Relaxed point defects in SiBe2C2 (P42/nmc)

Each is one defect in a periodic cell, named by the atoms that it adds and removes. Nearby atoms may have rearranged, and its site needn't be the most stable one. Unless it was free, the lattice is the bulk crystal's, which may come from another functional.

One interstitial H atom (Be40C40HSi20, charge +1), loosely relaxed in r2SCAN+rVV10:
101
Lattice="3.044 9.1321 0 9.1321 -3.044 0 3.044 3.044 -8.8275" pbc="T T T"
Si 6.089 3.029 -8.821
Si 9.12 3.047 -8.821
Si 6.088 6.091 -8.817
Si 9.126 6.085 -8.818
Si 12.17 6.108 -8.825
Si 6.085 9.119 -8.819
Si 9.132 9.129 -8.819
Si 12.168 9.136 -8.824
H 4.172 4.572 -8.068
C 12.222 1.521 -7.755
C 6.097 1.518 -7.682
C 9.172 1.522 -7.687
C 6.057 4.56 -7.675
C 9.117 4.563 -7.686
C 12.162 4.574 -7.684
C 6.082 7.606 -7.68
C 9.127 7.608 -7.687
C 12.171 7.614 -7.687
C 6.082 10.647 -7.681
Be 7.629 1.515 -6.819
Be 10.674 1.523 -6.761
Be 7.596 4.564 -6.812
Be 10.636 4.587 -6.821
Be 4.561 7.637 -6.829
Be 7.61 7.612 -6.82
Be 10.648 7.614 -6.823
Be 13.688 7.596 -6.822
Be 7.617 10.623 -6.826
Be 4.615 4.561 -6.608
Be 9.136 -0.008 -6.415
Be 3.049 2.98 -6.394
Be 6.094 3.009 -6.407
Be 9.132 3.047 -6.414
Be 12.176 3.101 -6.394
Be 6.087 6.114 -6.405
Be 9.12 6.091 -6.408
Be 12.163 6.095 -6.408
Be 6.085 9.122 -6.405
Be 9.136 9.126 -6.407
C 10.661 0.004 -5.551
C 10.658 3.033 -5.552
C 7.611 3.041 -5.545
C 4.564 3.052 -5.532
C 4.561 6.075 -5.533
C 7.603 6.089 -5.541
C 10.645 6.085 -5.547
C 4.56 9.126 -5.549
C 7.607 9.136 -5.544
C 10.657 9.131 -5.547
Si 4.563 1.518 -4.401
Si 7.605 1.519 -4.413
Si 10.649 1.518 -4.398
Si 4.557 4.563 -4.354
Si 7.608 4.562 -4.408
Si 10.648 4.564 -4.413
Si 4.56 7.608 -4.405
Si 7.608 7.608 -4.406
Si 10.646 7.607 -4.414
Si 4.564 10.648 -4.41
C 9.13 -1.523 -3.284
C 3.036 1.521 -3.272
C 6.082 1.525 -3.275
C 9.129 1.522 -3.279
C 3.033 4.566 -3.259
C 6.088 4.566 -3.262
C 9.131 4.559 -3.279
C 12.17 4.56 -3.28
C 6.083 7.608 -3.276
C 9.13 7.61 -3.273
Be 6.08 0.003 -2.413
Be 9.126 -0.002 -2.438
Be 3.033 3.041 -2.405
Be 6.079 3.043 -2.404
Be 9.12 3.04 -2.411
Be 3.036 6.09 -2.401
Be 6.087 6.089 -2.403
Be 9.124 6.082 -2.417
Be 12.169 6.086 -2.439
Be 6.08 9.127 -2.413
Be 7.603 -1.522 -2.002
Be 1.505 1.519 -1.991
Be 4.556 1.52 -1.989
Be 7.597 1.529 -2.01
Be 10.654 1.524 -1.99
Be 4.562 4.565 -1.965
Be 7.6 4.565 -1.99
Be 10.64 4.557 -2.01
Be 4.565 7.604 -1.997
Be 7.608 7.609 -1.994
C 4.555 -0.003 -1.127
C 7.588 0.008 -1.145
C 1.506 3.046 -1.121
C 4.555 3.039 -1.122
C 7.604 3.043 -1.128
C 10.65 3.043 -1.123
C 4.56 6.088 -1.12
C 7.606 6.088 -1.128
C 10.636 6.078 -1.145
C 4.551 9.124 -1.124
Si 9.085 0.083 -0.045
Si 12.132 6.008 -0.043

One interstitial H atom (Be40C40HSi20, charge -1), loosely relaxed in r2SCAN+rVV10:
101
Lattice="3.044 9.1321 0 9.1321 -3.044 0 3.044 3.044 -8.8275" pbc="T T T"
Si 6.097 3.014 -8.82
Si 9.139 3.043 -8.824
Si 12.209 3.04 -8.807
Si 6.064 6.08 -8.813
Si 12.174 6.109 -8.818
Si 6.105 9.143 -8.825
Si 12.18 9.136 -8.822
Si 15.209 9.112 -8.82
H 4.566 6.08 -7.844
C 9.119 1.523 -7.685
C 12.119 1.483 -7.698
C 6.137 4.518 -7.703
C 9.132 4.563 -7.692
C 12.126 4.603 -7.699
C 6.146 7.637 -7.705
C 9.147 7.599 -7.69
C 12.187 7.625 -7.687
C 6.089 10.647 -7.69
C 9.122 10.627 -7.688
Be 4.562 4.836 -7.064
Be 4.57 7.309 -7.078
Be 7.595 1.528 -6.82
Be 10.633 1.493 -6.812
Be 7.625 4.542 -6.823
Be 10.64 4.587 -6.821
Be 7.632 7.632 -6.819
Be 10.67 7.596 -6.821
Be 13.711 7.586 -6.798
Be 7.599 10.663 -6.801
Be 9.131 -0.017 -6.409
Be 9.128 3.031 -6.42
Be 12.133 3.038 -6.353
Be 3.07 3.071 -6.401
Be 6.048 3.079 -6.399
Be 12.218 6.033 -6.398
Be 6.132 6.08 -6.356
Be 9.136 6.087 -6.423
Be 6.058 9.083 -6.406
Be 9.135 9.134 -6.414
C 10.662 6.082 -5.551
C 10.656 0.014 -5.535
C 4.562 2.98 -5.503
C 7.602 3.037 -5.549
C 10.634 3.047 -5.531
C 4.567 6.089 -5.535
C 7.63 6.074 -5.534
C 7.609 9.104 -5.543
C 10.655 9.125 -5.54
C 4.571 9.19 -5.501
Si 1.525 1.54 -4.389
Si 4.565 1.487 -4.394
Si 7.602 1.514 -4.408
Si 10.649 1.523 -4.403
Si 4.566 4.53 -4.446
Si 7.611 4.55 -4.407
Si 10.65 4.57 -4.405
Si 4.568 7.642 -4.446
Si 7.614 7.597 -4.405
Si 10.654 7.599 -4.408
C 9.119 -1.517 -3.267
C 3.052 1.513 -3.253
C 6.097 1.505 -3.264
C 9.124 1.524 -3.276
C 3.049 4.566 -3.286
C 6.09 4.556 -3.285
C 9.131 4.56 -3.271
C 12.175 4.569 -3.283
C 6.091 7.607 -3.282
C 9.135 7.602 -3.273
Be 6.098 -0.012 -2.398
Be 9.138 0 -2.405
Be 3.04 3.042 -2.415
Be 6.083 3.035 -2.412
Be 9.123 3.038 -2.402
Be 3.055 6.086 -2.423
Be 6.076 6.083 -2.426
Be 9.138 6.082 -2.407
Be 12.169 6.087 -2.412
Be 6.091 9.122 -2.404
Be 7.627 -1.517 -1.993
Be 1.533 1.505 -2
Be 4.558 1.52 -1.988
Be 7.609 1.515 -1.991
Be 10.658 1.526 -2.011
Be 4.567 4.558 -2.018
Be 7.609 4.565 -2.001
Be 10.655 4.559 -1.998
Be 4.571 7.606 -2.023
Be 7.617 7.602 -2.003
C 1.524 3.039 -1.194
C 4.574 6.083 -1.151
C 4.57 -0.013 -1.134
C 7.612 -0.002 -1.122
C 4.568 3.042 -1.134
C 7.61 3.046 -1.134
C 10.658 3.041 -1.129
C 7.613 6.083 -1.133
C 10.65 6.083 -1.141
C 4.564 9.118 -1.127
Si 6.084 3.042 -0.003
Si 6.091 6.077 -0.003
